Relaxed structures from a DFT study of gaseous HfF2(NH2); name: amidodifluorohafnium

They can include metastable forms and fragments. An ion may have rearranged or come apart. Learned potentials proposed many of the starting structures.

The neutral form of HfF2(NH2) (2 F, 2 H, 1 Hf and 1 N atoms, doublet), relaxed in ωB97X-D3(BJ):
6
pbc="F F F"
Hf 0.001 -0.265 -0.874
F 0.025 -2.15 -1.235
F -0.018 1.109 -2.215
N -0.002 0.321 1.062
H -0.02 1.277 1.394
H 0.014 -0.292 1.868

The cation of HfF2(NH2) (2 F, 2 H, 1 Hf and 1 N atoms, charge +1, singlet), relaxed in ωB97X-D3(BJ):
6
pbc="F F F"
Hf -0.325 -0.264 -0.908
F 0.762 -1.718 -1.337
F -0.134 1.306 -1.896
N -0.178 0.132 1.002
H 0.174 -0.505 1.713
H -0.298 1.049 1.426

The anion of HfF2(NH2) (2 F, 2 H, 1 Hf and 1 N atoms, charge -1, singlet), relaxed in ωB97X-D3(BJ):
6
pbc="F F F"
Hf 0.121 -0.249 -0.846
F 0.758 -2.043 -1.297
F -0.261 0.965 -2.333
N -0.159 0.337 1.123
H 0.55 0.785 1.692
H -1.008 0.205 1.66
